Relaxed surfaces of Ba4Ta2O9 (P321)

Miller indices refer to the conventional cell with roughly a = 10.3 Å, c = 8.5 Å. A slab's termination, or an adsorbate's site, needn't be the most stable one. Unless it was free, the lattice is the bulk crystal's, which may come from another functional.

A (11-20) slab (24 Ba, 54 O and 12 Ta atoms), relaxed in r2SCAN with the first 39 atoms held:
90
Lattice="8.4807 0 0 0 17.8355 0 0 0 24.677" pbc="T T F"
O 4.486 4.494 10.509
O 8.279 4.521 10.483
O 4.24 7.621 10.519
O 4.24 10.214 10.519
O 0.202 13.315 10.483
O 3.995 13.341 10.509
O 4.486 1.572 10.719
O 3.995 16.263 10.719
O 8.279 1.582 10.755
O 0.202 16.254 10.755
O 2.137 3.086 11.302
O 6.343 14.75 11.302
Ba 2.177 5.854 11.362
Ba 6.304 11.982 11.362
Ba 2.177 0.154 11.47
O 1.924 8.826 11.489
O 6.556 9.01 11.489
Ba 6.304 17.682 11.47
Ba 6.304 6.008 11.628
Ba 2.177 11.828 11.628
Ba 4.24 8.918 13.049
Ba 0 3.032 13.169
O 0.202 6.103 13.222
O 3.995 6.066 13.232
O 8.279 11.733 13.222
O 4.486 11.769 13.232
Ba 0 14.803 13.169
Ba 4.24 2.839 13.28
Ba 0 8.918 13.272
Ba 4.24 14.997 13.28
O 4.24 0 13.422
O 6.556 1.443 13.98
O 1.924 16.393 13.98
O 1.924 1.534 14.139
O 6.343 4.675 14.055
O 2.137 13.16 14.055
O 6.556 16.301 14.139
O 6.343 7.328 14.251
O 2.137 10.507 14.251
O 4.501 2.696 8.102
O 8.299 2.798 8.12
O 0.181 15.038 8.12
O 3.98 15.139 8.102
Ba 0.039 5.759 8.216
Ba 8.442 12.076 8.216
Ba 0 0 8.339
Ba 4.24 0 8.287
Ba 4.172 6.113 8.342
O 4.24 8.918 8.317
Ba 4.309 11.722 8.342
O 1.909 7.401 8.927
O 6.571 10.435 8.927
O 2.158 4.262 8.957
O 6.558 7.295 9.032
O 1.923 10.541 9.032
O 6.322 13.573 8.957
O 2.124 1.455 9.145
O 6.356 16.38 9.145
Ta 3.666 2.974 9.716
Ta 2.715 8.942 9.735
Ta 5.766 8.894 9.735
Ta 4.815 14.862 9.716
Ta 0.663 2.951 9.76
Ta 7.817 14.884 9.76
Ta 5.727 0.029 14.953
Ta 7.883 5.934 14.961
Ta 4.798 5.97 14.952
Ta 0.598 11.901 14.961
Ta 3.683 11.866 14.952
Ta 2.754 17.807 14.953
O 4.274 1.374 15.643
O 0.178 4.285 15.605
O 8.302 13.551 15.605
O 4.207 16.462 15.643
O 4.007 4.374 15.664
O 4.474 13.462 15.664
O 0.228 7.409 15.794
O 3.994 7.44 15.8
O 4.487 10.395 15.8
O 8.253 10.426 15.794
Ba 6.265 3.144 16.317
Ba 2.216 14.691 16.317
O 6.355 5.847 16.357
O 2.126 11.988 16.357
Ba 2.149 2.778 16.497
Ba 6.348 8.682 16.473
Ba 2.133 9.154 16.473
Ba 6.331 15.057 16.497
O 1.902 0.061 16.587
O 6.579 17.775 16.587

A (01-11) slab (24 Ba, 54 O and 12 Ta atoms), relaxed in r2SCAN with the first 37 atoms held:
90
Lattice="10.2973 0 0 -5.1487 12.3064 0 0 0 27.9372" pbc="T T F"
O 4.2 1.614 11.878
O -0.749 1.983 11.866
O 6.846 7.745 11.959
Ba 1.751 8.042 11.956
Ta 0 3.955 12.059
Ta 5.149 8.434 12.455
Ba 3.449 4.232 12.574
O -1.719 4.585 12.588
O -4.285 10.391 12.671
O 6.836 0.686 12.76
O 4.164 6.851 12.809
Ba 1.639 0.865 12.929
Ta 5.149 1.168 13.441
O 3.617 9.553 13.468
O 5.816 3.22 13.592
Ba -1.858 9.453 13.618
O 0.78 3.406 13.708
O -0.739 11.803 13.892
Ba 6.796 5.844 14.045
O 4.41 12.192 14.199
O 0.78 8.282 14.383
Ba 8.44 2.235 14.473
O 5.816 8.469 14.499
O 3.617 2.135 14.623
Ta 5.149 10.521 14.649
Ba 1.639 10.824 15.162
O 4.164 4.837 15.282
O -3.462 11.002 15.331
O 6.013 1.297 15.42
O -1.719 7.104 15.503
Ba 3.449 7.456 15.517
Ta 5.149 3.254 15.635
Ta 0 7.734 16.032
Ba 1.751 3.647 16.135
O 6.846 3.943 16.132
O -0.749 9.706 16.225
O 4.2 10.075 16.213
O 3.985 5.796 7.676
Ba 6.542 0.32 7.964
O 5.282 2.785 8.008
O 0.916 2.386 8.33
Ba 3.297 8.316 8.444
O 1.654 10.211 8.411
Ta 5.026 4.555 8.603
O -1.619 8.709 8.665
Ba 1.454 4.911 9.025
O -0.723 11.38 9.022
Ta -0.045 9.537 9.243
O 1.016 7.756 9.308
O 8.48 1.159 9.39
O 6.562 5.188 9.406
Ba 3.265 1.517 9.469
Ta -0.099 1.917 9.817
O -0.798 3.859 10.048
O 3.866 4.186 9.979
Ba -3.293 10.193 10.129
O 0.866 0.269 10.259
Ba -1.725 6.542 10.302
O 4.453 8.985 10.707
O 1.449 2.916 10.962
Ba 7.089 2.923 11.092
O -0.343 9.442 11.088
O 0.894 5.571 11.577
Ba 3.611 11.648 11.696
O 0.939 6.111 16.393
O -0.558 2.563 16.638
Ba 3.481 0.049 16.724
O 1.526 8.766 16.99
O 4.436 2.752 17.331
Ba -3.07 8.838 17.433
O 1.023 11.403 17.744
Ba -1.667 5.101 17.804
O 3.864 7.344 17.99
O -0.674 7.803 18.019
Ba 6.857 1.51 18.205
O 1.691 1.421 18.268
Ta 0.123 9.772 18.258
Ta -0.146 2.059 18.387
O 9.222 0.421 18.548
O 6.615 6.433 18.592
O -1.542 10.492 18.707
O 0.913 3.916 18.769
Ba 3.528 10.146 18.79
Ba 1.499 6.678 19.074
O 8.679 2.971 19.225
Ta 4.973 6.829 19.374
Ba 3.063 3.086 19.627
O 1.17 9.259 19.707
O 3.896 5.498 20.161
O 5.098 8.466 20.169
